Relaxed structures: CaMoS2Cl

A uniaxial stress strained CaMoS2Cl along [100]. Positive strain is tensile. Indices refer to the conventional cell of the ordered crystal (I-4m2). The atoms and the rest of the lattice relaxed, so that the only stress is the imposed one.

CaMoS2Cl (I-4m2), -3% uniaxial strain along [100], relaxed in LDA (VASP):
{"group": "Imm2", "cell": {"a": 3.707, "b": 3.867, "c": 15.68}, "sites": [["Ca", "2a", 0, 0, 0.2516], ["Cl", "2a", 0, 0, 0.7482], ["Mo", "2b", 0, 0.5, 0.4979], ["S", "2a", 0, 0, 0.0796], ["S", "2a", 0, 0, 0.4227]]}

CaMoS2Cl (I-4m2), -1.5% uniaxial strain along [100], relaxed in LDA (VASP):
{"group": "Imm2", "cell": {"a": 3.765, "b": 3.845, "c": 15.628}, "sites": [["Ca", "2b", 0, 0.5, 0.2508], ["Cl", "2b", 0, 0.5, 0.7491], ["Mo", "2a", 0, 0, 0.499], ["S", "2b", 0, 0.5, 0.0785], ["S", "2b", 0, 0.5, 0.4226]]}

CaMoS2Cl (I-4m2), +1.5% uniaxial strain along [100], relaxed in LDA (VASP):
{"group": "Imm2", "cell": {"a": 3.8, "b": 3.879, "c": 15.536}, "sites": [["Ca", "2b", 0, 0.5, 0.2507], ["Cl", "2b", 0, 0.5, 0.7493], ["Mo", "2a", 0, 0, 0.499], ["S", "2b", 0, 0.5, 0.0777], ["S", "2b", 0, 0.5, 0.4233]]}

CaMoS2Cl (I-4m2), +3% uniaxial strain along [100], relaxed in LDA (VASP):
{"group": "Imm2", "cell": {"a": 3.782, "b": 3.937, "c": 15.473}, "sites": [["Ca", "2a", 0, 0, 0.2513], ["Cl", "2a", 0, 0, 0.7488], ["Mo", "2b", 0, 0.5, 0.4979], ["S", "2a", 0, 0, 0.0775], ["S", "2a", 0, 0, 0.4244]]}

CaMoS2Cl (I-4m2), +3% uniaxial strain along [100], other dimensions held, relaxed in LDA (VASP):
{"group": "Imm2", "cell": {"a": 3.822, "b": 3.937, "c": 15.581}, "sites": [["Ca", "2a", 0, 0, 0.251], ["Cl", "2a", 0, 0, 0.7489], ["Mo", "2b", 0, 0.5, 0.4986], ["S", "2a", 0, 0, 0.0768], ["S", "2a", 0, 0, 0.4247]]}
